Relaxed structures: amorphous Zr55Hf40Al5 oxide

A learned potential made each cell by melting and quenching, and DFT then relaxed it at 0 K.

A cell of the glass, with its volume free (Al2Hf13O65Zr18), relaxed in r2SCAN+rVV10:
98
Lattice="10.601 0 0 0 10.601 0 0 0 10.601" pbc="T T T"
O 1.79 1.886 0.093
Zr 1.533 5.194 0.076
Hf 8.598 2.303 0.196
Zr 5.612 4.274 0.165
O 10.034 4.299 0.259
Zr 9.275 7.791 0.257
O 3.467 4.347 0.404
Zr 0.724 10.456 0.411
O 4.877 10.342 0.922
O 7.533 0.682 1.052
Hf 3.782 8.479 1.098
O 0.266 6.655 1.244
O 5.734 5.867 1.329
O 7.427 8.676 1.256
O 10.019 1.53 1.396
O 8.316 6.343 1.358
O 2.911 6.575 1.47
O 9.965 9.332 1.472
O 7.935 3.513 1.709
O 5.256 3.366 2.008
O 1.32 4.495 2.032
O 1.58 0.455 2.219
Zr 9.574 4.996 2.162
Zr 1.121 2.432 2.486
Zr 3.704 4.811 2.453
O 5.134 8.241 2.612
O 2.395 8.776 2.565
Zr 8.428 10.226 2.556
Zr 6.811 6.96 2.766
Zr 1.426 7.042 2.973
O 2.981 3.039 3.266
Zr 6.645 3.662 3.429
O 8.366 8.347 3.522
O 3.831 0.341 3.683
O 7.954 5.256 3.74
O 5.287 5.396 3.765
O 10.357 6.177 3.784
O 6.863 0.042 3.885
O 10.259 3.509 3.86
O 2.781 5.973 4.055
Hf 1.982 10.139 4.054
Hf 5.173 9.558 4.185
O 9.695 10.595 4.253
O 1.255 1.543 4.354
O 8.048 2.434 4.46
O 0.845 8.464 4.511
O 5.457 2.557 4.76
O 6.156 7.741 4.865
Hf 3.448 2.089 4.982
Zr 9.541 8.627 5.133
Hf 9.978 1.873 5.174
O 3.601 8.622 5.163
Zr 4.3 6.64 5.284
Zr 9.634 5.133 5.371
Zr 6.898 1.23 5.638
O 2.605 0.368 5.943
O 8.768 6.87 5.888
O 5.294 0.029 6.023
O 2.94 3.46 6.271
O 5.906 5.695 6.3
O 7.9 9.294 6.505
O 8.734 1.072 6.639
O 0.411 2.597 6.704
O 8.509 4.176 6.836
O 0.487 5.616 6.774
Hf 7.031 7.479 6.832
O 3.2 6.061 6.956
Al 2.036 4.707 7.083
O 10.41 8.976 7.111
O 6.206 2.435 7.293
Hf 3.766 10.018 7.264
O 5.149 8.096 7.351
Hf 6.527 4.448 7.635
O 2.657 8.546 7.971
Hf 9.027 10.212 8.067
O 7.634 6.105 8.27
Hf 0.87 7.673 8.265
O 2.842 1.003 8.447
Hf 1.043 2.125 8.528
Al 6.086 1.511 8.731
Hf 4.099 6.959 8.663
O 1.52 4.143 8.756
Zr 9.292 4.698 8.777
O 5.149 10.6 8.829
O 5.078 5.16 8.925
O 10.59 0.451 9.111
O 9.717 2.721 9.087
O 7.623 0.821 9.221
O 10.17 6.414 9.317
O 8.117 8.819 9.294
O 2.286 6.669 9.506
O 7.43 3.84 9.586
O 0.288 8.71 9.834
O 5.222 2.302 10.016
O 5.008 8.045 10.122
Zr 3.632 0.992 10.359
Zr 6.529 9.806 10.442
O 2.603 9.787 10.598

A cell of the glass, with its volume free (Al2Hf13O65Zr18), relaxed in r2SCAN+rVV10:
98
Lattice="10.5905 0 0 0 10.5905 0 0 0 10.5905" pbc="T T T"
O 10.58 6.311 0.409
Al 8.027 8.556 0.441
Zr 1.48 4.242 0.503
Zr 9.387 2.157 0.593
Zr 3.247 8.758 0.686
Zr 6.262 1.156 1.044
O 3.134 3.187 0.974
O 2.025 10.561 0.974
O 0.733 2.35 1.17
O 4.553 5.724 1.259
O 10.004 0.17 1.444
O 8.919 4.033 1.388
O 4.318 1.021 1.598
O 1.73 7.938 1.944
O 8.685 8.445 2.073
O 8.124 1.757 2.22
O 5.977 3.033 2.151
O 1.083 4.918 2.345
Zr 0.121 6.788 2.53
Hf 1.043 0.91 2.614
O 3.951 8.759 2.608
O 6.535 10.349 2.578
Hf 4.059 2.735 2.795
Hf 7.708 3.818 2.959
Zr 4.674 6.192 3.123
Zr 8.563 10.321 3.131
O 8.906 5.844 3.166
O 6.177 7.679 3.168
Al 5.439 9.265 3.406
O 2.035 2.466 3.528
O 3.6 4.552 3.634
O 6.342 5.156 3.748
O 0.13 8.606 3.841
O 2.332 10.572 3.816
O 10.142 0.753 4.037
Hf 2.228 8.514 3.964
Zr 7.824 7.174 4.19
O 1.242 6.444 4.31
Hf 1.491 4.406 4.365
O 4.481 1.799 4.57
O 10.376 3.496 4.729
O 3.723 7.271 4.672
O 8.333 9.058 4.671
O 7.826 3.404 4.881
O 7.5 0.906 5.015
O 5.265 9.579 5.092
Zr 2.46 1.454 5.494
Zr 9.249 1.94 5.575
Zr 6.277 4.409 5.837
O 6.512 6.696 5.804
O 1.693 9.303 5.848
Hf 5.692 0.742 5.93
Hf 10.171 8.85 5.861
O 2.484 3.492 6.013
O 9.106 7.095 5.995
O 4.458 5.139 6.391
O 0.658 1.663 6.534
Hf 4.522 7.141 6.506
O 5.762 2.711 6.798
O 9.378 10.435 6.794
O 3.562 0.619 6.863
O 7.276 4.766 7.498
O 2.711 6.682 7.502
Zr 7.817 6.816 7.545
O 4.284 8.868 7.517
O 8.788 2.337 7.588
O 0.823 4.727 7.716
O 0.442 8.331 7.711
Zr 2.982 4.56 7.782
Zr 2.391 9.462 7.777
O 6.425 0.436 7.913
O 7.538 8.767 8.098
Hf 0.27 2.772 8.178
O 5.773 6.97 8.297
Hf 8.369 0.108 8.488
Zr 6.483 2.947 8.696
O 9.405 6.21 8.668
Hf 0.857 6.622 8.755
O 4.737 4.348 8.921
O 1.75 0.345 8.953
Hf 5.656 9.064 9.002
O 2.162 2.894 9.08
O 10.08 1.092 9.449
O 2.307 5.519 9.757
O 1.784 8.394 9.777
O 4.028 10.123 9.843
O 5.162 1.94 9.924
O 10.164 3.764 9.897
O 9.259 9.197 9.901
O 7.68 1.725 10.039
O 7.04 4.434 10.086
Zr 5.483 5.828 10.093
Zr 3.236 1.452 10.274
Zr 0.444 10.018 10.271
Hf 8.841 5.386 10.436
O 4.8 7.827 10.42
O 7.465 6.928 10.586
O 6.845 9.84 10.563

A cell of the glass, with its volume free (Al2Hf13O65Zr18), relaxed in r2SCAN+rVV10:
98
Lattice="10.6986 0 0 0 10.6986 0 0 0 10.6986" pbc="T T T"
O 2.459 3.437 0.119
O 9.228 6.541 0.2
O 8.582 9.02 0.355
O 8.03 4.136 0.502
O 10.674 4.545 0.606
Zr 0.504 2.589 0.665
O 6.401 7.589 0.801
O 5.015 3.864 0.904
Hf 7.944 2.039 1.035
Al 3.416 4.579 1.11
O 3.652 6.341 1.224
O 3.868 1.237 1.288
Zr 10.276 8.238 1.282
O 3.942 9 1.399
O 7.345 0.314 1.827
Hf 7.269 9.096 1.935
O 9.599 2.86 2.129
Hf 9.311 5.013 2.148
O 1.183 1.698 2.407
O 10.476 6.7 2.55
O 0.666 9.638 2.46
Zr 2.577 10.695 2.452
O 6.839 2.753 2.664
O 3.187 3.894 2.72
Hf 4.756 2.403 2.787
O 7.735 5.977 2.962
Zr 3.969 7.5 2.964
O 8.866 8.811 3.031
O 0.294 4.565 3.481
O 5.953 8.464 3.463
O 2.386 6.389 3.615
O 3.032 9.039 3.806
O 3.34 1.176 3.856
O 5.811 0.926 3.975
O 9.616 1.049 4.017
Zr 0.185 2.645 4.032
Al 0.663 6.267 4.047
O 4.865 6.135 4.247
Zr 10.195 9.824 4.232
Zr 7.676 1.811 4.367
O 4.734 3.477 4.592
O 8.892 3.508 4.555
Hf 3.083 4.761 4.557
Zr 6.926 6.599 4.648
O 0.641 7.904 4.846
Zr 5.872 9.912 4.977
O 7.813 10.613 5.242
O 1.283 10.677 5.18
O 1.926 3.052 5.3
O 8.974 6.169 5.446
O 1.085 5.566 5.791
Zr 2.25 8.926 5.772
O 4.053 10.159 5.809
O 6.93 8.241 5.91
O 9.688 9.062 6.045
Zr 2.922 1.277 6.066
O 6.744 5.166 6.153
O 7.133 2.575 6.272
Zr 8.62 4.243 6.438
Hf 5.317 3.79 6.453
O 10.279 2.748 6.644
O 4.735 1.822 6.667
O 3.597 4.907 6.653
Zr 10.292 7.132 6.679
O 3.835 7.857 6.687
Hf 8.096 9.541 7.093
O 6.154 10.345 7.106
Zr 1.24 3.956 7.358
O 1.282 8.017 7.515
O 2.578 10.341 7.557
O 9.941 5.334 7.749
O 2.433 2.356 7.916
Hf 4.502 9.497 7.887
Zr 3.228 6.446 8.094
Zr 6.299 1.516 8.214
O 8.849 7.983 8.18
O 10.544 10.608 8.189
O 8.084 0.557 8.261
Hf 9.752 1.719 8.445
O 8.322 3.347 8.465
O 5.341 3.423 8.48
O 1.73 5.4 8.652
Zr 1.283 9.598 9.024
O 4.694 0.506 9.109
O 5.939 8.474 9.093
O 0.201 3.25 9.175
O 7.439 5.696 9.229
O 3.284 8.384 9.236
O 4.616 5.919 9.499
Hf 9.423 4.796 9.684
Hf 7.721 7.578 9.821
Zr 3.296 1.789 9.932
Hf 6.229 4.271 10.065
O 6.629 2.159 10.212
O 1.726 0.69 10.295
O 9.582 1.561 10.548
O 0.843 8.422 10.529
Hf 4.568 7.719 10.649

A cell of the glass, with its volume free (Al2Hf13O65Zr18), relaxed in r2SCAN+rVV10:
98
Lattice="10.676 0 0 0 10.676 0 0 0 10.676" pbc="T T T"
O 8.797 3.981 0.025
Zr 2.065 3.156 0.15
O 9.278 6.417 0.309
Hf 8.411 1.964 0.495
O 10.339 8.644 0.818
Zr 5.396 0.52 0.941
O 10.472 2.085 0.931
O 0.88 4.649 0.999
Al 5.023 5.264 1
O 8.969 10.592 1.047
O 3.619 4.22 1.094
O 4.427 6.927 1.188
Hf 0.442 6.767 1.402
Zr 7.924 5.258 1.474
O 4.325 9.513 1.573
O 7.522 7.579 1.77
O 0.942 10.432 1.819
O 7.051 1.085 1.921
O 1.989 2.456 2.134
O 4.594 1.953 2.188
O 8.347 3.244 2.306
Zr 10.616 3.405 2.442
O 5.992 4.574 2.378
O 1.933 7.57 2.46
O 9.962 5.362 2.646
Zr 9.882 9.683 2.75
Hf 3.794 7.996 2.924
Hf 3.444 3.579 3.114
Hf 6.49 2.502 3.227
O 9.783 7.75 3.155
Zr 1.841 0.691 3.255
O 3.757 5.571 3.667
Hf 7.557 7.888 3.73
O 0.129 1.868 3.831
O 7.74 5.801 3.773
O 5.624 7.481 3.945
O 1.564 4.202 4.046
O 3.125 9.946 3.992
O 8.102 9.863 3.958
O 5.678 0.855 4.336
O 0.501 10.082 4.336
O 5.035 3.466 4.438
Hf 5.772 5.392 4.576
Hf 9.787 6.01 4.567
O 2.702 1.887 4.747
O 7.76 2.22 4.772
O 3.322 7.738 4.975
O 0.878 6.802 5.095
Zr 2.587 5.73 5.441
Zr 4.098 0.433 5.511
O 9.868 4.194 5.467
O 8.771 7.451 5.454
Zr 1.584 8.766 5.45
Hf 7.252 0.361 5.551
Zr 0.756 2.727 5.561
O 6.918 4.742 6.114
O 4.567 5.896 6.188
O 5.611 9.765 6.154
O 9.754 1.844 6.515
Hf 8.226 3.313 6.544
O 2.019 4.115 6.607
O 2.924 9.768 6.746
O 6.653 7.372 6.811
Zr 4.665 7.917 6.753
O 8.456 10.037 6.81
O 0.163 8.97 6.896
O 6.954 1.772 7.197
O 2.437 7.174 7.2
O 4.113 1.325 7.295
O 1.419 1.588 7.421
Zr 8.705 8.049 7.411
Hf 10.069 0.239 7.729
Al 2.054 3.165 8.037
O 10.245 6.721 8.038
O 8.497 4.584 8.146
Zr 6.536 5.74 8.232
O 5.518 4.098 8.443
Zr 5.464 2.19 8.605
Hf 1.23 7.938 8.561
Hf 2.837 0.289 8.672
O 4.976 7.193 8.719
O 0.959 10.049 8.893
O 7.779 7.231 9.074
O 9.313 9.302 9.092
O 3.331 2.908 9.177
O 0.864 3.821 9.158
O 9.508 1.215 9.395
O 3.066 8.96 9.392
Zr 10.01 5.166 9.455
O 4.537 0.5 9.756
O 1.105 6.726 10.14
O 1.902 1.134 10.335
O 6.596 1.904 10.272
Zr 4.699 8.33 10.392
O 6.433 5.471 10.648
O 6.433 9.367 10.583
Zr 0.127 0.06 10.666
Zr 8.319 8.414 10.658

A cell of the glass, with its volume free (Al2Hf13O65Zr18), relaxed in r2SCAN+rVV10:
98
Lattice="10.6065 0 0 0 10.6065 0 0 0 10.6065" pbc="T T T"
O 4.437 2.912 0.043
Al 2.811 7.826 0.042
Zr 0.567 0.117 0.068
Zr 5.756 8.437 0.333
Zr 5.064 5.018 0.539
Hf 8.147 5.384 0.491
O 6.778 10.138 0.546
O 0.152 2.092 0.594
Hf 5.445 1.229 0.719
O 9.112 0.041 0.852
O 4.243 10.2 1.108
Zr 8.817 2.241 1.153
O 4.133 7.202 1.172
O 1.49 7.443 1.188
O 9.749 6.504 1.349
O 8.854 4.099 1.982
O 6.612 5.534 1.978
O 1.242 10.072 2.004
O 3.797 4.771 2.114
O 6.842 8.274 2.168
O 6.948 1.449 2.277
Hf 7.878 10.115 2.443
O 4.521 1.813 2.622
O 1.169 3.961 2.778
O 9.416 1.38 2.918
O 2.089 1.628 2.897
Zr 0.546 8.397 2.874
Hf 3.194 10.571 2.863
Hf 10.25 5.24 2.993
Zr 3.195 6.555 3.091
O 9.246 8.887 3.184
Hf 3.237 3.302 3.393
O 1.109 6.533 3.596
Hf 6.816 6.684 3.6
Zr 0.322 2.264 3.73
O 2.652 8.604 3.669
O 5.186 10.199 3.654
O 4.852 7.227 4.068
O 8.877 6.354 4.166
Zr 6.047 1.52 4.273
O 3.12 5.114 4.529
O 7.869 0.082 4.569
O 9.92 3.92 4.574
O 4.775 3.053 4.881
O 2.82 0.078 5.023
O 6.738 5.22 5.005
O 0.272 8.698 5.024
O 2.01 2.909 5.074
O 6.933 8.226 5.063
Zr 5.202 9.101 5.297
Zr 8.878 8.73 5.438
O 10.6 1.228 5.543
O 7.315 2.576 5.513
Zr 2.058 8.8 5.826
Zr 8.852 5.042 5.966
O 5.611 0.362 6.084
Hf 1.78 4.747 6.098
Hf 8.669 1.235 6.26
Zr 5.51 4.425 6.328
Hf 1.911 1.333 6.405
O 2.291 6.847 6.434
O 0.021 5.366 6.723
O 8.579 7.109 6.728
O 3.92 8.796 6.956
O 8.867 9.926 6.993
O 3.488 4.667 7.214
O 5.486 6.485 7.248
O 1.641 10.1 7.333
O 3.62 1.439 7.508
O 9.255 2.929 7.464
O 1.458 3.049 7.492
O 7.396 4.831 7.526
Al 5.466 1.222 7.647
O 7.325 1.122 7.921
O 5.573 3.017 7.882
Hf 3.613 6.762 7.997
Zr 7.289 6.907 8.243
Zr 7.562 3.095 8.704
Zr 3.241 10.243 8.778
Zr 3.221 3.324 8.996
O 7.017 8.762 9.001
O 9.922 0.909 9.062
Hf 0.179 2.819 9.15
O 5.066 0.467 9.264
O 1.892 6.996 9.26
O 8.978 6.347 9.439
Zr 8.216 10.388 9.448
O 1.986 1.295 9.499
O 4.046 5.333 9.49
O 4.172 8.266 9.458
O 1.623 4.06 9.813
O 10.023 8.974 9.913
O 9.152 3.746 10.015
Hf 0.074 7.171 10.168
O 2.097 9.434 10.204
O 7.39 1.69 10.305
O 6.49 6.609 10.299
O 6.732 4.121 10.354
